Relaxed point defects in BaCaSi (Pnma)

Each is one defect in a periodic cell, named by the atoms that it adds and removes. Nearby atoms may have rearranged, and its site needn't be the most stable one. Unless it was free, the lattice is the bulk crystal's, which may come from another functional.

One interstitial H atom (Ba16Ca16HSi16, charge +1), loosely relaxed in r2SCAN:
49
Lattice="-8.5739 0 9.1151 -8.5739 0 -9.1151 -8.5739 -10.1513 0" pbc="T T T"
Ca -14.069 -6.349 -8.421
Ba -16.908 -8.881 -7.515
Ba -12.622 -3.817 -6.157
Si -15.277 -6.339 -5.512
Si -6.699 -1.255 -5.512
Ca -9.79 -1.26 -5.258
Ca -15.964 -8.88 -3.889
Ca -15.943 -3.79 -3.884
Ca -7.365 -3.821 -3.884
Si -19.011 -8.884 -3.578
Si -10.449 -3.815 -3.582
Ba -13.106 -1.251 -2.96
Ba -13.056 -6.265 -2.947
Ba -4.481 -1.345 -2.943
H -13.72 -8.888 -2.12
Ba -17.416 -6.285 -1.64
Ba -8.801 -6.337 -1.609
Ba -8.842 -1.319 -1.647
Si -23.309 -8.876 -0.984
Si -14.733 -3.791 -0.986
Si -6.156 -3.808 -0.987
Si -14.768 -8.871 -0.927
Ca -20.228 -8.878 -0.689
Ca -11.616 -8.875 -0.676
Ca -11.651 -3.782 -0.68
Ca -14.056 -6.256 0.73
Ca -5.484 -1.352 0.728
Ca -14.07 -1.264 0.693
Si -19.555 -6.356 0.977
Si -11.01 -6.348 0.965
Si -10.98 -1.26 0.975
Si -2.436 -1.266 0.966
Ba -16.932 -8.882 1.573
Ba -16.926 -3.8 1.608
Ba -8.353 -3.811 1.6
Ba -21.213 -8.881 2.956
Ba -12.634 -8.876 2.958
Ba -12.618 -3.79 2.956
Si -15.295 -6.357 3.556
Si -6.72 -1.243 3.553
Ca -18.364 -6.35 3.859
Ca -9.793 -6.341 3.858
Ca -9.786 -1.258 3.86
Ca -15.959 -8.884 5.237
Si -10.451 -3.802 5.532
Si -19.042 -8.887 5.551
Ba -13.104 -6.365 6.157
Ba -8.799 -1.266 7.513
Ca -11.651 -3.822 8.436

One interstitial H atom (Ba16Ca16HSi16, atomic moments summing to 0.3 μB), loosely relaxed in r2SCAN:
49
Lattice="-8.5739 0 9.1151 -8.5739 0 -9.1151 -8.5739 -10.1513 0" pbc="T T T"
Ca -14.061 -6.357 -8.413
Ba -16.917 -8.881 -7.508
Ba -12.624 -3.82 -6.149
Si -15.298 -6.325 -5.528
Si -6.721 -1.273 -5.539
Ca -9.788 -1.262 -5.248
Ca -15.911 -8.879 -3.875
Ca -15.937 -3.801 -3.867
Ca -7.354 -3.808 -3.872
Si -19.002 -8.882 -3.566
Si -10.432 -3.804 -3.577
Ba -13.09 -6.394 -2.961
Ba -4.512 -1.213 -2.963
Ba -13.091 -1.262 -2.94
H -13.991 -8.888 -2.394
Ba -17.409 -6.296 -1.616
Ba -8.79 -6.343 -1.617
Ba -8.836 -1.31 -1.614
Si -23.302 -8.876 -0.979
Si -14.733 -3.791 -0.966
Si -6.153 -3.81 -0.977
Si -14.727 -8.872 -0.935
Ca -20.231 -8.875 -0.662
Ca -11.61 -8.874 -0.691
Ca -11.658 -3.812 -0.694
Ca -14.058 -6.3 0.7
Ca -5.481 -1.316 0.701
Ca -14.06 -1.249 0.703
Si -10.996 -6.351 0.973
Si -19.564 -6.341 0.99
Si -10.984 -1.277 0.979
Si -2.426 -1.256 0.976
Ba -16.935 -8.886 1.594
Ba -16.93 -3.794 1.617
Ba -8.348 -3.811 1.607
Ba -12.623 -3.783 2.948
Ba -12.627 -8.88 2.954
Ba -21.242 -8.879 3.058
Si -15.275 -6.35 3.566
Si -6.698 -1.261 3.562
Ca -18.346 -6.341 3.872
Ca -9.79 -6.336 3.87
Ca -9.776 -1.273 3.866
Ca -15.913 -8.883 5.236
Si -18.965 -8.889 5.548
Si -10.446 -3.809 5.541
Ba -13.094 -6.348 6.169
Ba -8.795 -1.263 7.51
Ca -11.662 -3.795 8.426

One interstitial H atom (Ba32Ca32HSi32, charge -1), relaxed in r2SCAN:
97
Lattice="8.5739 -10.1513 9.1151 -8.5739 -10.1513 9.1151 8.5739 -10.1513 -9.1151" pbc="T T T"
Ca 7.361 -11.421 -5.256
Ca 9.802 -13.94 -3.874
Si 6.711 -13.958 -3.583
Si 6.711 -8.884 -3.59
Ba 4.068 -16.489 -2.934
Ba 12.631 -16.486 -2.941
Ba 4.083 -11.425 -2.947
Ba 4.085 -6.34 -2.947
Ba 8.347 -16.485 -1.617
Ba 8.36 -11.394 -1.616
Si 2.441 -19.036 -0.974
Si 11.001 -19.034 -0.969
Si 2.443 -13.953 -0.978
Si 10.978 -13.951 -0.972
Si 2.443 -3.813 -0.978
Si 2.444 -8.883 -0.95
Ca 5.521 -19.034 -0.67
Ca 14.079 -19.035 -0.7
Ca 5.522 -13.951 -0.68
Ca 5.515 -8.884 -0.684
Ca 3.073 -16.492 0.683
Ca 11.643 -16.483 0.681
Ca 3.083 -11.427 0.697
Ca 3.085 -6.338 0.695
Si 6.169 -16.482 0.978
Si 6.157 -11.42 0.98
Ba 0.223 -19.035 1.588
Ba 8.815 -19.034 1.621
Ba 8.8 -13.956 1.627
Ba 0.219 -13.94 1.59
Ba 0.246 -8.883 1.63
Ba 0.22 -3.825 1.59
Ba 4.499 -19.035 2.942
Ba 13.104 -19.034 2.928
Ba 4.526 -8.884 2.948
Ba 4.509 -13.991 2.967
Si 1.816 -21.629 3.508
Si 1.816 -16.439 3.509
Si 10.461 -21.572 3.58
Si 10.46 -16.495 3.58
Si 1.866 -11.415 3.59
Si 1.867 -6.349 3.588
Ca 7.379 -21.562 3.885
Ca -1.213 -16.497 3.857
Ca 7.377 -16.507 3.883
Ca -1.214 -11.421 3.878
Ca 7.354 -11.431 3.877
Ca -1.213 -6.344 3.875
Ca 1.299 -19.035 5.194
H 3.488 -19.035 5.179
Ca 1.227 -13.978 5.243
Ca 9.809 -24.1 5.255
Ca 9.847 -19.034 5.257
Ca 9.808 -13.969 5.255
Ca 1.224 -8.881 5.257
Si 6.729 -24.103 5.529
Si -1.863 -13.961 5.532
Si 6.728 -13.967 5.53
Si -1.856 -8.882 5.54
Si 6.715 -8.883 5.536
Si 6.814 -19.035 5.563
Ba 4.042 -21.354 6.101
Ba 4.043 -16.715 6.102
Ba -4.508 -11.426 6.181
Ba 4.056 -11.429 6.173
Ba 8.339 -26.631 7.505
Ba 8.346 -21.555 7.503
Ba -0.215 -16.525 7.499
Ba 8.343 -16.516 7.503
Ba -0.226 -11.433 7.499
Ba 8.34 -11.438 7.502
Si 2.403 -13.966 8.144
Si 2.384 -19.035 8.268
Ca 5.473 -24.056 8.384
Ca -3.051 -13.966 8.436
Ca 5.471 -14.013 8.384
Ca 5.515 -19.034 8.487
Ca 3.057 -21.567 9.808
Ca 3.056 -16.501 9.806
Ca -5.5 -11.426 9.8
Ca 3.069 -11.433 9.797
Si 6.137 -26.63 10.063
Si 6.151 -21.565 10.11
Si -2.416 -16.497 10.095
Si 6.15 -16.503 10.11
Si -2.404 -11.433 10.093
Si 6.137 -11.438 10.063
Ba 0.226 -13.958 10.743
Ba 0.205 -19.035 10.797
Ba 4.526 -24.109 12.048
Ba 4.526 -13.961 12.049
Ba 4.496 -19.035 12.077
Ba -4.065 -13.928 12.08
Si 1.862 -21.578 12.725
Si 1.863 -16.49 12.725
Ca -1.22 -16.486 12.99
Ca 1.22 -19.033 14.389

One interstitial Ag atom (AgBa16Ca16Si16, charge -1), loosely relaxed in r2SCAN:
49
Lattice="-8.5739 0 9.1151 -8.5739 0 -9.1151 -8.5739 -10.1513 0" pbc="T T T"
Ca -13.986 -6.283 -8.463
Ba -16.856 -8.458 -7.674
Ag -8.513 -1.281 -7.491
Ba -12.583 -3.783 -6.133
Si -15.25 -6.307 -5.55
Si -6.778 -1.278 -5.551
Ca -9.894 -1.263 -5.02
Ca -15.963 -8.903 -3.924
Ca -15.934 -3.803 -3.88
Ca -7.402 -3.791 -3.938
Si -19 -8.844 -3.519
Si -10.444 -3.839 -3.519
Ba -13.081 -6.361 -2.967
Ba -4.546 -1.285 -3.038
Ba -13.132 -1.283 -2.93
Ba -17.378 -6.374 -1.693
Ba -8.806 -6.263 -1.659
Ba -8.758 -1.267 -1.505
Si -14.687 -3.847 -1.053
Si -14.688 -8.907 -1.004
Si -23.253 -8.803 -1.044
Si -6.112 -3.767 -1.024
Ca -20.233 -8.904 -0.687
Ca -11.612 -8.892 -0.723
Ca -11.668 -3.781 -0.684
Ca -14.008 -6.394 0.637
Ca -14.182 -1.265 0.646
Ca -5.436 -1.271 0.69
Si -19.545 -6.372 0.954
Si -10.985 -6.322 0.951
Si -11.042 -1.263 1.002
Si -2.428 -1.281 1.027
Ba -16.87 -4.239 1.512
Ba -16.885 -8.932 1.597
Ba -8.305 -3.781 1.615
Ba -21.212 -8.871 2.901
Ba -12.646 -3.819 2.901
Ba -12.585 -8.887 2.96
Si -15.267 -6.395 3.562
Si -6.703 -1.265 3.559
Ca -18.374 -6.373 3.876
Ca -9.787 -6.326 3.864
Ca -9.795 -1.264 3.869
Ca -15.937 -8.882 5.24
Si -19.005 -8.88 5.514
Si -10.453 -3.818 5.49
Ba -13.092 -6.352 6.144
Ba -8.761 -1.218 7.457
Ca -11.604 -3.791 8.386

One interstitial Ag atom (AgBa16Ca16Si16, atomic moments summing to 0.4 μB), relaxed in r2SCAN:
49
Lattice="-8.5739 0 9.1151 -8.5739 0 -9.1151 -8.5739 -10.1513 0" pbc="T T T"
Ca -13.987 -6.293 -8.474
Ba -16.864 -8.461 -7.616
Ag -8.526 -1.278 -7.465
Ba -12.589 -3.802 -6.145
Si -15.262 -6.294 -5.562
Si -6.77 -1.269 -5.552
Ca -9.905 -1.264 -5.008
Ca -15.964 -8.893 -3.926
Ca -15.932 -3.801 -3.879
Ca -7.388 -3.799 -3.927
Si -19.012 -8.837 -3.537
Si -10.438 -3.849 -3.53
Ba -13.085 -6.358 -2.976
Ba -4.554 -1.268 -3.034
Ba -13.146 -1.271 -2.923
Ba -17.384 -6.389 -1.684
Ba -8.804 -6.289 -1.663
Ba -8.746 -1.268 -1.535
Si -14.696 -8.905 -1.01
Si -23.261 -8.811 -1.04
Si -14.688 -3.86 -1.048
Si -6.118 -3.77 -1.014
Ca -20.231 -8.896 -0.698
Ca -11.61 -8.895 -0.727
Ca -11.656 -3.789 -0.695
Ca -14 -6.396 0.634
Ca -14.184 -1.271 0.646
Ca -5.428 -1.271 0.681
Si -19.539 -6.366 0.953
Si -10.974 -6.33 0.952
Si -11.028 -1.27 0.99
Si -2.428 -1.273 1.022
Ba -16.867 -4.236 1.508
Ba -16.89 -8.925 1.607
Ba -8.31 -3.761 1.609
Ba -21.204 -8.883 2.901
Ba -12.636 -3.807 2.899
Ba -12.594 -8.875 2.961
Si -15.264 -6.391 3.557
Si -6.69 -1.265 3.556
Ca -18.379 -6.383 3.879
Ca -9.809 -6.298 3.874
Ca -9.785 -1.263 3.868
Ca -15.934 -8.884 5.237
Si -19.018 -8.88 5.508
Si -10.451 -3.808 5.501
Ba -13.088 -6.331 6.142
Ba -8.74 -1.26 7.475
Ca -11.606 -3.787 8.387

One interstitial Ag atom (AgBa32Ca32Si32, charge +1), relaxed in r2SCAN:
97
Lattice="8.5739 -10.1513 9.1151 -8.5739 -10.1513 9.1151 8.5739 -10.1513 -9.1151" pbc="T T T"
Ca 7.363 -11.421 -5.215
Ca 9.811 -13.93 -3.839
Si 6.716 -13.931 -3.546
Si 6.717 -8.912 -3.545
Ba 12.636 -16.503 -2.954
Ba 4.042 -16.495 -2.923
Ba 4.076 -11.421 -2.919
Ba 4.042 -6.345 -2.92
Ba 8.349 -16.486 -1.579
Ba 8.339 -11.422 -1.57
Si 10.985 -19.05 -1.001
Si 2.421 -19.05 -0.98
Si 2.438 -14.002 -0.975
Si 11.05 -13.952 -0.953
Si 2.437 -8.844 -0.975
Si 2.422 -3.792 -0.979
Ca 5.523 -19.05 -0.677
Ca 14.064 -19.064 -0.703
Ca 5.503 -13.958 -0.674
Ca 5.503 -8.884 -0.675
Ca 3.133 -16.56 0.678
Ca 11.659 -16.518 0.68
Ca 3.016 -11.423 0.676
Ca 3.131 -6.286 0.679
Si 6.167 -16.503 0.984
Si 6.124 -11.421 0.99
Ba 0.234 -19.087 1.62
Ba 8.811 -19.029 1.629
Ba 0.249 -14.458 1.57
Ba 8.827 -13.955 1.603
Ba 0.248 -8.395 1.573
Ba 0.236 -3.754 1.618
Ag 0.03 -11.429 1.709
Ba 4.521 -13.977 2.923
Ba 4.522 -8.866 2.922
Ba 13.09 -19.055 2.957
Ba 4.535 -19.049 2.981
Si 1.875 -21.572 3.592
Si 10.452 -21.572 3.595
Si 1.876 -16.561 3.603
Si 10.45 -16.486 3.574
Si 1.81 -11.42 3.566
Si 1.875 -6.282 3.602
Ca 7.373 -21.572 3.871
Ca -1.25 -16.575 3.948
Ca 7.36 -16.492 3.851
Ca 7.358 -11.422 3.856
Ca -1.252 -6.267 3.944
Ca -1.384 -11.419 4.119
Ca 9.805 -24.128 5.249
Ca 9.806 -19.016 5.248
Ca 1.17 -13.993 5.227
Ca 9.8 -13.943 5.226
Ca 1.168 -8.851 5.229
Ca 1.238 -19.066 5.277
Si 6.729 -24.121 5.533
Si 6.73 -19.024 5.533
Si 6.711 -13.95 5.518
Si 6.711 -8.892 5.518
Si -1.883 -14.013 5.576
Si -1.884 -8.829 5.575
Ba 4.013 -11.42 6.095
Ba 4.081 -21.573 6.171
Ba 4.063 -16.49 6.162
Ba -4.593 -11.422 6.222
Ba 8.334 -26.72 7.432
Ba 8.398 -21.571 7.449
Ba 8.337 -16.426 7.434
Ba -0.223 -16.507 7.539
Ba 8.335 -11.421 7.488
Ba -0.196 -11.421 7.587
Si 2.412 -13.942 8.113
Si 2.476 -19.042 8.164
Ca 5.549 -24.143 8.417
Ca 5.549 -19.003 8.417
Ca -3.051 -13.942 8.439
Ca 5.492 -13.928 8.413
Ca 3.128 -21.573 9.816
Ca 3.086 -16.475 9.795
Ca -5.491 -11.419 9.828
Ca 3.083 -11.42 9.798
Si 6.159 -26.701 10.089
Si 6.173 -21.572 10.095
Si -2.408 -16.489 10.098
Si 6.16 -16.443 10.089
Si -2.415 -11.42 10.114
Si 6.161 -11.42 10.097
Ba 0.251 -19.037 10.718
Ba 0.24 -13.962 10.745
Ba 4.517 -24.157 12.071
Ba 4.517 -18.987 12.07
Ba -4.04 -13.943 12.095
Ba 4.515 -13.935 12.071
Si 1.885 -21.572 12.676
Si 1.876 -16.505 12.688
Ca -1.215 -16.497 12.964
Ca 1.227 -19.05 14.338

One interstitial F atom (Ba16Ca16FSi16, charge +1), loosely relaxed in r2SCAN:
49
Lattice="-8.5739 0 9.1151 -8.5739 0 -9.1151 -8.5739 -10.1513 0" pbc="T T T"
Ca -14.132 -6.268 -8.441
Si -10.726 -1.215 -7.802
Ba -16.971 -8.834 -7.445
Ba -12.629 -3.732 -6.141
Si -6.865 -1.213 -5.638
Si -15.291 -6.294 -5.521
Ca -9.818 -1.222 -4.972
Ca -15.925 -3.765 -3.87
Ca -15.963 -8.804 -3.821
Ca -7.392 -3.813 -3.827
Si -19.022 -8.791 -3.496
Si -10.452 -3.814 -3.503
Ba -4.533 -1.249 -3.392
Ba -13.088 -6.343 -2.891
Ba -13.123 -1.21 -2.924
Ba -8.877 -6.368 -1.567
Ba -17.435 -6.235 -1.566
Ba -8.818 -1.227 -1.503
Si -23.317 -8.838 -0.978
Si -14.816 -8.799 -0.976
Si -6.255 -3.808 -0.981
Si -14.746 -3.748 -0.971
F -3.819 -1.259 -1.027
Ca -11.724 -9.114 -0.751
Ca -20.23 -8.824 -0.676
Ca -11.662 -3.762 -0.685
Ca -5.483 -1.225 0.519
Ca -14.117 -6.332 0.662
Ca -14.115 -1.223 0.688
Si -11.052 -6.364 0.994
Si -19.636 -6.228 0.987
Si -11.051 -1.219 1.03
Ba -16.922 -8.814 1.637
Ba -8.363 -3.778 1.64
Ba -16.971 -3.766 1.674
Ba -12.637 -3.861 2.835
Ba -21.224 -8.756 2.873
Ba -12.62 -8.862 2.96
Si -6.691 -1.223 3.536
Si -15.291 -6.31 3.576
Ca -18.388 -6.297 3.895
Ca -9.809 -6.302 3.9
Ca -9.764 -1.213 3.85
Ca -15.934 -8.829 5.24
Si -19.038 -8.862 5.504
Si -10.461 -3.736 5.503
Ba -13.098 -6.284 6.216
Ba -8.801 -1.234 7.515
Ca -11.723 -3.507 8.371

One interstitial F atom (Ba16Ca16FSi16, atomic moments summing to 0.4 μB), loosely relaxed in r2SCAN:
49
Lattice="-8.5739 0 9.1151 -8.5739 0 -9.1151 -8.5739 -10.1513 0" pbc="T T T"
Ca -14.105 -6.271 -8.439
Si -10.726 -1.223 -7.818
Ba -16.944 -8.81 -7.463
Ba -12.641 -3.772 -6.117
Si -6.878 -1.218 -5.633
Si -15.288 -6.292 -5.522
Ca -9.814 -1.229 -4.989
Ca -15.945 -3.772 -3.873
Ca -15.979 -8.811 -3.833
Ca -7.407 -3.801 -3.824
Si -19.035 -8.807 -3.505
Si -10.466 -3.816 -3.51
Ba -4.542 -1.236 -3.376
Ba -13.101 -6.331 -2.899
Ba -13.141 -1.219 -2.917
Ba -8.872 -6.362 -1.567
Ba -17.45 -6.239 -1.571
Ba -8.809 -1.22 -1.492
Si -23.328 -8.842 -0.982
Si -14.814 -8.805 -0.983
Si -14.753 -3.751 -0.973
Si -6.247 -3.801 -0.977
F -3.775 -1.244 -1.009
Ca -11.732 -9.082 -0.756
Ca -20.254 -8.823 -0.677
Ca -11.677 -3.766 -0.689
Ca -5.469 -1.23 0.523
Ca -14.105 -6.342 0.672
Ca -14.107 -1.223 0.704
Si -11.05 -6.362 0.984
Si -19.623 -6.244 0.981
Si -11.052 -1.229 1.023
Ba -16.916 -8.822 1.628
Ba -16.943 -3.788 1.649
Ba -8.338 -3.779 1.634
Ba -21.214 -8.736 2.883
Ba -12.639 -3.864 2.867
Ba -12.643 -8.833 2.991
Si -6.69 -1.217 3.545
Si -15.293 -6.3 3.587
Ca -9.762 -1.218 3.845
Ca -18.377 -6.3 3.889
Ca -9.794 -6.305 3.888
Ca -15.951 -8.824 5.243
Si -19.045 -8.863 5.509
Si -10.47 -3.747 5.503
Ba -13.107 -6.27 6.208
Ba -8.784 -1.219 7.514
Ca -11.727 -3.519 8.364

One interstitial F atom (Ba32Ca32FSi32, charge -1), loosely relaxed in r2SCAN:
97
Lattice="8.5739 -10.1513 9.1151 -8.5739 -10.1513 9.1151 8.5739 -10.1513 -9.1151" pbc="T T T"
Ca 7.365 -11.421 -5.25
Ca 9.795 -13.971 -3.867
Si 6.729 -13.97 -3.603
Si 6.73 -8.871 -3.602
Ba 4.077 -16.519 -2.97
Ba 4.065 -11.42 -2.97
Ba 4.077 -6.32 -2.969
Ba 12.637 -16.493 -2.925
Ba 8.342 -16.498 -1.611
Ba 8.334 -11.42 -1.629
Si 2.493 -14.047 -1.061
Si 2.494 -8.793 -1.061
Si 2.422 -19.043 -0.963
Si 10.967 -13.965 -0.968
Si 2.423 -3.796 -0.963
Si 11.005 -19.023 -0.925
Ca 5.507 -19.038 -0.679
Ca 14.086 -19.014 -0.665
Ca 5.504 -13.972 -0.699
Ca 5.504 -8.87 -0.7
F 0.83 -11.418 0.609
Ca 3.002 -11.421 0.613
Ca 3.072 -16.484 0.681
Ca 11.633 -16.483 0.711
Ca 3.073 -6.356 0.681
Si 6.157 -16.501 0.983
Si 6.146 -11.42 0.965
Ba 0.231 -19.024 1.625
Ba 8.797 -19.025 1.627
Ba 8.771 -13.964 1.622
Ba 0.243 -13.785 1.576
Ba 0.243 -9.055 1.576
Ba 0.232 -3.817 1.625
Ba 4.512 -19.021 2.95
Ba 13.097 -19.012 2.955
Ba 4.487 -13.919 2.964
Ba 4.487 -8.922 2.963
Si 1.866 -21.572 3.594
Si 10.415 -21.572 3.599
Si 1.881 -16.485 3.586
Si 10.416 -16.485 3.584
Si 1.882 -6.354 3.586
Si 1.921 -11.42 3.773
Ca -1.187 -6.381 3.85
Ca 7.335 -21.572 3.862
Ca -1.189 -16.459 3.85
Ca 7.338 -16.488 3.884
Ca 7.337 -11.419 3.88
Ca -1.221 -11.421 3.951
Ca 9.798 -24.126 5.246
Ca 1.222 -19.021 5.246
Ca 9.798 -19.017 5.246
Ca 1.241 -13.952 5.273
Ca 9.777 -13.963 5.26
Ca 1.242 -8.888 5.273
Si 6.695 -24.115 5.542
Si 6.695 -19.028 5.541
Si -1.854 -13.956 5.558
Si 6.705 -13.961 5.55
Si -1.853 -8.884 5.558
Si 6.704 -8.879 5.55
Ba 4.036 -21.571 6.198
Ba 4.064 -16.498 6.191
Ba -4.535 -11.42 6.19
Ba 4.09 -11.42 6.27
Ba 8.331 -21.57 7.44
Ba 8.359 -26.619 7.529
Ba -0.232 -16.492 7.504
Ba 8.361 -16.524 7.529
Ba -0.192 -11.42 7.527
Ba 8.353 -11.419 7.515
Si 2.393 -19.025 8.146
Si 2.432 -13.969 8.191
Ca -3.067 -13.953 8.437
Ca 5.474 -24.094 8.454
Ca 5.476 -19.05 8.453
Ca 5.513 -13.978 8.451
Ca 2.984 -21.57 9.823
Ca 3.06 -16.511 9.826
Ca -5.509 -11.418 9.819
Ca 3.064 -11.419 9.851
Si 6.145 -26.63 10.1
Si 6.001 -21.571 10.14
Si -2.416 -16.491 10.098
Si 6.146 -16.514 10.099
Si -2.43 -11.42 10.096
Si 6.147 -11.421 10.101
Ba 0.197 -19.028 10.736
Ba 0.223 -13.967 10.742
Ba 4.512 -24.079 12.074
Ba 4.513 -19.063 12.075
Ba -4.063 -13.97 12.065
Ba 4.522 -13.979 12.071
Si 1.831 -21.571 12.732
Si 1.841 -16.506 12.698
Ca -1.237 -16.503 12.999
Ca 1.201 -19.028 14.373

One interstitial Zn atom (Ba16Ca16Si16Zn, charge +2), relaxed in r2SCAN:
49
Lattice="-8.5739 0 9.1151 -8.5739 0 -9.1151 -8.5739 -10.1513 0" pbc="T T T"
Ca -13.969 -6.444 -8.445
Ba -16.859 -8.909 -7.482
Ba -12.539 -3.814 -6.199
Si -15.247 -6.376 -5.576
Si -6.743 -1.236 -5.487
Ca -9.808 -1.223 -5.235
Ca -7.491 -3.802 -3.856
Ca -15.981 -8.869 -3.849
Ca -15.906 -3.818 -3.846
Si -10.46 -3.813 -3.652
Si -19.044 -8.88 -3.567
Ba -13.14 -6.41 -3.03
Ba -13.147 -1.217 -3.039
Ba -4.496 -1.159 -2.885
Ba -17.389 -6.378 -1.629
Ba -8.758 -6.274 -1.565
Ba -8.738 -1.328 -1.557
Si -6.053 -3.803 -1.101
Si -23.25 -8.946 -0.961
Si -14.671 -8.819 -0.952
Si -14.836 -3.807 -1.014
Ca -11.833 -3.794 -1.013
Ca -20.186 -8.982 -0.684
Ca -11.593 -8.78 -0.682
Ca -14.106 -6.216 0.701
Ca -14.109 -1.401 0.702
Ca -5.39 -1.188 0.669
Si -19.533 -6.417 0.962
Si -11.007 -6.152 0.987
Si -11.025 -1.505 1
Si -2.383 -1.215 0.957
Ba -16.855 -8.862 1.643
Ba -17.027 -3.815 1.587
Zn -10.776 -3.839 1.583
Ba -7.764 -3.805 1.653
Ba -12.644 -8.831 2.945
Ba -21.211 -8.945 2.953
Ba -13.103 -3.794 3.491
Si -6.673 -1.232 3.531
Si -15.323 -6.366 3.619
Ca -9.781 -6.254 3.831
Ca -9.781 -1.372 3.825
Ca -18.38 -6.392 3.882
Ca -15.985 -8.898 5.271
Si -19.034 -8.905 5.537
Si -10.405 -3.811 5.503
Ba -13.087 -6.454 6.211
Ba -8.805 -1.253 7.484
Ca -11.624 -3.816 8.357

One interstitial Zn atom (Ba32Ca32Si32Zn), relaxed in r2SCAN:
97
Lattice="8.5739 -10.1513 9.1151 -8.5739 -10.1513 9.1151 8.5739 -10.1513 -9.1151" pbc="T T T"
Ca 7.367 -11.419 -5.224
Ca 9.806 -13.94 -3.848
Si 6.724 -13.94 -3.565
Si 6.724 -8.899 -3.565
Ba 4.05 -16.515 -2.951
Ba 12.628 -16.504 -2.954
Ba 4.08 -11.42 -2.954
Ba 4.051 -6.324 -2.951
Ba 8.337 -16.495 -1.588
Ba 8.33 -11.419 -1.574
Si 2.401 -19.055 -0.985
Si 10.981 -19.047 -1.005
Si 2.459 -14.033 -1.031
Si 11.047 -13.94 -0.954
Si 2.459 -8.806 -1.03
Si 2.4 -3.783 -0.984
Ca 14.057 -19.063 -0.714
Ca 5.498 -19.047 -0.671
Ca 5.485 -13.962 -0.693
Ca 5.486 -8.876 -0.692
Ca 2.931 -11.42 0.636
Ca 3.109 -16.546 0.655
Ca 11.653 -16.506 0.678
Ca 3.11 -6.292 0.656
Si 6.154 -16.498 0.98
Si 6.098 -11.419 0.978
Ba 0.248 -14.356 1.526
Zn 0.101 -11.419 1.521
Ba 0.249 -8.483 1.527
Ba 0.218 -19.07 1.612
Ba 8.805 -19.032 1.621
Ba 8.811 -13.956 1.601
Ba 0.219 -3.767 1.612
Ba 4.505 -13.975 2.896
Ba 4.506 -8.866 2.895
Ba 4.525 -19.038 2.973
Ba 13.085 -19.041 2.954
Si 1.87 -21.57 3.594
Si 10.44 -21.57 3.572
Si 1.87 -16.536 3.587
Si 10.429 -16.483 3.559
Si 1.64 -11.419 3.566
Si 1.87 -6.302 3.587
Ca 7.345 -16.493 3.848
Ca 7.333 -11.42 3.848
Ca 7.364 -21.569 3.902
Ca -1.238 -16.544 3.914
Ca -1.24 -6.294 3.913
Ca -1.368 -11.42 4.083
Ca 9.798 -24.124 5.239
Ca 9.798 -19.017 5.24
Ca 1.136 -13.969 5.217
Ca 9.783 -13.942 5.219
Ca 1.136 -8.87 5.217
Ca 1.231 -19.051 5.267
Si 6.712 -24.131 5.533
Si 6.711 -19.011 5.534
Si 6.691 -13.949 5.505
Si 6.69 -8.891 5.505
Si -1.905 -14.013 5.599
Si -1.905 -8.826 5.598
Ba 3.975 -11.419 6.079
Ba 4.065 -21.571 6.161
Ba 4.055 -16.486 6.162
Ba -4.589 -11.421 6.207
Ba 8.333 -26.703 7.438
Ba 8.334 -16.437 7.439
Ba 8.442 -21.57 7.468
Ba -0.237 -16.495 7.527
Ba 8.326 -11.42 7.481
Ba -0.205 -11.418 7.578
Si 2.408 -13.943 8.111
Si 2.474 -19.05 8.161
Ca 5.545 -24.118 8.421
Ca 5.546 -19.022 8.422
Ca -3.077 -13.943 8.444
Ca 5.483 -13.926 8.401
Ca 3.108 -21.571 9.833
Ca 3.079 -16.484 9.795
Ca -5.514 -11.419 9.823
Ca 3.08 -11.419 9.79
Si 6.151 -26.694 10.078
Si -2.42 -16.49 10.095
Si 6.151 -16.446 10.078
Si -2.437 -11.419 10.126
Si 6.157 -11.419 10.097
Si 6.2 -21.571 10.222
Ba 0.236 -19.036 10.716
Ba 0.231 -13.956 10.736
Ba 4.537 -24.13 12.071
Ba 4.538 -19.011 12.071
Ba -4.05 -13.949 12.089
Ba 4.511 -13.948 12.07
Si 1.852 -21.57 12.684
Si 1.856 -16.505 12.675
Ca -1.228 -16.497 12.961
Ca 1.208 -19.048 14.334
